Relaxed structures: Pa-3 CuS2(100) on Fm-3m Li2Te(111)

5 cells of CuS2(100) on 9 of Li2Te(111), with [011] along [1-21]; the film is strained by +1.3% and −2.5% in the plane and +1.2% along its normal. The learned potential PET-MAD placed the film on the substrate, for up to three pairs of terminations. DFT then relaxed up to 6 Å on each side of the interface, with the rest of the substrate held and the rest of the film rigid, and the same atoms of each slab alone.

The interface (40 Cu, 90 Li, 80 S and 45 Te atoms), relaxed in r2SCAN+rVV10:
255
Lattice="0 7.9413 0 -20.632 -3.9706 0 0 0 43.2" pbc="T T F"
Li -18.333 -2.644 7.217
Li -13.748 -2.644 7.217
Li -20.625 1.327 7.217
Li -16.04 1.327 7.217
Li -11.455 1.327 7.217
Li -6.871 1.327 7.217
Li -2.286 1.327 7.217
Li -9.163 5.297 7.217
Li -4.578 5.297 7.217
Te -20.627 -1.322 7.884
Te -16.042 -1.322 7.884
Te -11.457 -1.322 7.884
Te -6.872 -1.322 7.884
Te -18.335 2.649 7.884
Te -13.75 2.649 7.884
Te -9.165 2.649 7.884
Te -4.58 2.649 7.884
Te -2.288 6.619 7.884
Li -20.625 -3.966 8.85
Li -18.332 0.005 8.85
Li -13.747 0.005 8.85
Li -9.162 0.005 8.85
Li -4.577 0.005 8.85
Li -16.04 3.975 8.85
Li -11.455 3.975 8.85
Li -6.87 3.975 8.85
Li -2.285 3.975 8.85
Li -16.048 -1.324 10.696
Li -11.463 -1.324 10.696
Li -6.878 -1.324 10.696
Li -18.34 2.646 10.696
Li -13.756 2.646 10.696
Li -9.171 2.646 10.696
Li -4.586 2.646 10.696
Li -0.001 2.646 10.696
Li -2.293 6.617 10.696
Te -18.34 0 11.634
Te -13.755 0 11.634
Te -9.17 0 11.634
Te -4.585 0 11.634
Te 0 0 11.634
Te -16.047 3.971 11.634
Te -11.462 3.971 11.634
Te -6.877 3.971 11.634
Te -2.292 3.971 11.634
Li -18.34 -2.647 12.569
Li -13.755 -2.647 12.569
Li -16.047 1.324 12.569
Li -11.462 1.324 12.569
Li -6.877 1.324 12.569
Li -2.292 1.324 12.569
Li -9.17 5.294 12.569
Li -4.585 5.294 12.569
Li 0 5.294 12.569
Li -18.34 0 14.441
Li -13.755 0 14.441
Li -9.17 0 14.441
Li -4.585 0 14.441
Li 0 0 14.441
Li -16.047 3.971 14.441
Li -11.462 3.971 14.441
Li -6.877 3.971 14.441
Li -2.292 3.971 14.441
Te -18.34 -2.647 15.377
Te -13.755 -2.647 15.377
Te -16.047 1.324 15.377
Te -11.462 1.324 15.377
Te -6.877 1.324 15.377
Te -2.292 1.324 15.377
Te -9.17 5.294 15.377
Te -4.585 5.294 15.377
Te 0 5.294 15.377
Li -16.047 -1.323 16.313
Li -11.462 -1.323 16.313
Li -6.877 -1.324 16.313
Li -18.34 2.647 16.313
Li -13.755 2.647 16.313
Li -9.17 2.647 16.313
Li -4.585 2.647 16.313
Li 0 2.647 16.313
Li -2.292 6.618 16.313
Li -18.34 -2.647 18.185
Li -13.755 -2.647 18.185
Li -16.047 1.324 18.185
Li -11.462 1.324 18.185
Li -6.877 1.324 18.185
Li -2.292 1.324 18.185
Li -9.17 5.294 18.185
Li -4.585 5.294 18.185
Li 0 5.294 18.185
Te -16.041 -1.316 19.088
Te -11.463 -1.319 19.114
Te -6.884 -1.312 19.099
Te -18.357 2.647 19.094
Te -13.747 2.643 19.089
Te -9.169 2.648 19.115
Te 0 2.646 19.126
Te -4.576 2.655 19.122
Te -2.298 6.619 19.126
Li -18.333 0 20.046
Li -16.051 3.966 19.974
Li -6.874 3.987 19.974
Li -13.753 0.006 20.079
Li -9.181 -0.002 20.088
Li -4.594 0.003 20.077
Li -0.013 0.004 20.11
Li -11.469 3.981 20.078
Li -2.268 3.981 20.118
Li -16.029 -1.328 21.888
Li -11.477 -1.328 21.94
Li -6.906 -1.297 21.908
Li -18.377 2.645 21.901
Li -13.768 2.649 21.891
Li -9.215 2.64 21.927
Li -4.557 2.67 21.941
Li -20.598 -1.338 21.965
Li -2.296 6.62 21.954
Te -16.086 3.968 22.71
Te -18.279 -0.014 22.835
Te -6.88 3.989 22.765
Te -13.771 0.014 22.891
Te -9.188 -0.009 22.901
Te -4.651 0.028 22.868
Te -11.487 3.979 22.867
Te -2.244 3.986 22.943
Te -0.012 7.937 22.93
Li -11.507 1.346 23.623
Li -2.364 1.319 23.64
Li -13.828 -2.64 23.673
Li -16.033 1.379 23.678
Li -6.944 1.374 23.745
Li -20.539 1.343 23.767
Li -9.203 5.301 23.843
Li -4.528 5.353 23.758
Li -18.285 -2.619 23.932
S -6.687 5.377 25.918
S -14.925 -2.592 25.957
S -20.067 -1.702 26.046
S -11.877 -1.7 26.041
S -19.261 1.402 25.972
S -10.953 1.392 26.006
S -15.952 2.23 26.03
S -7.631 2.227 26.029
S -3.604 6.192 26.026
S -2.598 1.356 26.111
S -16.955 -2.599 26.359
S -8.694 5.34 26.413
Cu -9.845 -0.575 26.627
Cu -18.095 -0.549 26.671
Cu -18 3.278 26.684
Cu -9.728 3.27 26.674
Cu -5.605 -0.67 26.763
Cu -13.882 -0.635 26.76
Cu -1.476 3.315 26.78
Cu -13.961 3.378 26.776
Cu -5.702 3.398 26.787
Cu -1.556 7.328 26.775
S -20.051 -3.429 27.116
S -15.973 0.502 27.131
S -7.685 0.498 27.115
S -12.691 1.388 27.136
S -4.412 1.353 27.088
S -11.828 4.522 27.112
S -3.585 4.484 27.148
S -0.321 5.357 27.163
S -18.87 -0.666 28.943
S -10.627 -0.679 28.924
S -18.021 2.485 28.944
S -9.762 2.486 28.941
S -13.954 -1.499 28.997
S -1.525 2.47 29.016
S -14.794 3.332 28.987
S -6.541 3.326 28.984
S -5.711 6.429 28.996
S -2.402 7.273 29.002
Cu -20.083 -2.655 29.511
Cu -20.096 1.332 29.518
Cu -15.971 1.314 29.511
Cu -11.857 1.334 29.489
Cu -7.728 1.305 29.505
Cu -3.63 1.336 29.509
Cu -11.845 5.292 29.506
Cu -3.601 5.283 29.525
Cu -15.954 -2.649 29.653
Cu -7.708 5.282 29.66
S -17.193 -0.668 30.084
S -8.951 -0.676 30.069
S -13.921 0.162 30.143
S -5.685 0.159 30.133
S -13.091 3.321 30.113
S -4.843 3.314 30.119
S -9.765 4.148 30.087
S -18.02 4.155 30.082
S -0.71 7.279 30.126
S -1.52 4.129 30.157
S -15.132 -2.652 31.841
S -20.093 -1.822 31.84
S -11.84 -1.822 31.84
S -19.259 1.318 31.841
S -11.006 1.318 31.841
S -2.753 1.318 31.841
S -15.966 2.149 31.84
S -7.713 2.149 31.84
S -6.879 5.289 31.841
S -3.587 6.119 31.84
Cu -18.053 -0.658 32.463
Cu -13.896 -0.685 32.456
Cu -9.8 -0.658 32.463
Cu -5.643 -0.685 32.456
Cu -18.023 3.285 32.456
Cu -13.926 3.313 32.463
Cu -9.77 3.285 32.456
Cu -5.674 3.313 32.463
Cu -1.517 3.285 32.456
Cu -1.547 7.284 32.463
S -20.099 -3.501 32.965
S -16.824 -2.66 32.973
S -15.972 0.47 32.965
S -7.72 0.47 32.965
S -12.698 1.311 32.973
S -4.445 1.311 32.973
S -11.846 4.441 32.965
S -3.593 4.441 32.965
S -8.571 5.282 32.973
S -0.318 5.282 32.973
S -13.857 -1.455 34.861
S -18.827 -0.613 34.902
S -10.574 -0.613 34.902
S -17.984 2.515 34.861
S -9.731 2.516 34.861
S -1.478 2.516 34.861
S -14.7 3.358 34.902
S -6.447 3.358 34.902
S -5.604 6.486 34.861
S -2.321 7.328 34.902
Cu -19.969 -2.685 35.16
Cu -16.005 -2.542 35.165
Cu -15.842 1.286 35.16
Cu -7.59 1.286 35.16
Cu -20.131 1.428 35.165
Cu -11.878 1.428 35.165
Cu -3.625 1.428 35.165
Cu -11.716 5.257 35.16
Cu -3.463 5.257 35.16
Cu -7.752 5.399 35.165
S -13.828 0.255 35.945
S -5.575 0.255 35.945
S -17.954 4.225 35.945
S -9.701 4.225 35.945
S -1.448 4.225 35.945
S -17.079 -0.582 35.973
S -8.826 -0.582 35.973
S -12.953 3.388 35.973
S -4.7 3.388 35.973
S -0.574 7.359 35.973

The strained slab of Pa-3 CuS2(100) alone (40 Cu and 80 S atoms), relaxed in r2SCAN+rVV10:
120
Lattice="0 7.9413 0 -20.632 -3.9706 0 0 0 23.04" pbc="T T F"
S -14.983 -2.568 6.563
S -20.016 -1.697 6.573
S -11.764 -1.697 6.574
S -19.109 1.402 6.563
S -10.856 1.403 6.562
S -2.603 1.402 6.562
S -15.89 2.274 6.574
S -7.637 2.273 6.573
S -6.729 5.373 6.562
S -3.51 6.244 6.573
Cu -13.793 -0.671 7.315
Cu -5.54 -0.672 7.315
Cu -18.042 -0.568 7.308
Cu -9.79 -0.568 7.308
Cu -17.92 3.299 7.316
Cu -9.667 3.299 7.315
Cu -1.414 3.299 7.315
Cu -13.916 3.403 7.308
Cu -5.663 3.402 7.308
Cu -1.537 7.373 7.308
S -20.022 -3.421 7.643
S -16.736 -2.583 7.628
S -15.895 0.55 7.643
S -7.642 0.549 7.643
S -12.61 1.388 7.627
S -4.357 1.387 7.628
S -11.769 4.52 7.643
S -3.516 4.519 7.643
S -8.483 5.358 7.627
S -0.231 5.358 7.628
S -13.882 -1.494 9.542
S -18.865 -0.656 9.531
S -10.613 -0.656 9.531
S -18.008 2.476 9.542
S -9.755 2.477 9.542
S -1.502 2.476 9.542
S -14.739 3.315 9.531
S -6.486 3.314 9.531
S -5.629 6.447 9.542
S -2.36 7.285 9.531
Cu -20.068 -2.646 10.064
Cu -15.962 -2.626 10.056
Cu -20.088 1.344 10.056
Cu -15.942 1.325 10.064
Cu -11.836 1.345 10.056
Cu -7.689 1.325 10.064
Cu -3.583 1.344 10.056
Cu -11.815 5.296 10.064
Cu -7.709 5.315 10.055
Cu -3.563 5.295 10.063
S -17.181 -0.651 10.664
S -8.928 -0.651 10.663
S -13.889 0.174 10.678
S -5.637 0.173 10.678
S -13.055 3.319 10.664
S -4.802 3.319 10.664
S -18.016 4.144 10.678
S -9.763 4.144 10.678
S -1.51 4.144 10.678
S -0.676 7.29 10.664
S -15.115 -2.637 12.38
S -20.075 -1.807 12.379
S -11.822 -1.807 12.379
S -19.241 1.333 12.38
S -10.988 1.333 12.38
S -2.735 1.333 12.38
S -15.949 2.164 12.379
S -7.696 2.163 12.379
S -6.862 5.304 12.38
S -3.57 6.134 12.379
Cu -13.879 -0.671 12.995
Cu -5.626 -0.671 12.995
Cu -18.035 -0.643 13.002
Cu -9.783 -0.643 13.002
Cu -18.005 3.3 12.995
Cu -13.909 3.328 13.002
Cu -9.752 3.3 12.995
Cu -5.656 3.328 13.002
Cu -1.5 3.3 12.995
Cu -1.53 7.298 13.002
S -20.081 -3.486 13.504
S -16.806 -2.645 13.512
S -15.955 0.485 13.504
S -7.702 0.485 13.504
S -12.68 1.326 13.512
S -4.427 1.326 13.512
S -11.828 4.456 13.504
S -3.575 4.455 13.504
S -8.554 5.296 13.512
S -0.301 5.296 13.512
S -13.84 -1.44 15.4
S -18.809 -0.598 15.441
S -10.556 -0.598 15.441
S -17.966 2.53 15.4
S -9.713 2.53 15.4
S -1.46 2.53 15.4
S -14.683 3.373 15.441
S -6.43 3.373 15.441
S -5.587 6.501 15.4
S -2.304 7.343 15.441
Cu -19.951 -2.67 15.699
Cu -15.987 -2.528 15.704
Cu -15.825 1.301 15.699
Cu -7.572 1.301 15.699
Cu -20.113 1.443 15.704
Cu -11.861 1.443 15.704
Cu -3.608 1.443 15.704
Cu -11.699 5.271 15.699
Cu -3.446 5.271 15.699
Cu -7.734 5.414 15.704
S -17.062 -0.567 16.512
S -8.809 -0.567 16.512
S -13.81 0.269 16.484
S -5.557 0.269 16.484
S -12.935 3.403 16.512
S -4.682 3.403 16.512
S -17.936 4.24 16.484
S -9.684 4.24 16.484
S -1.431 4.24 16.484
S -0.556 7.374 16.512
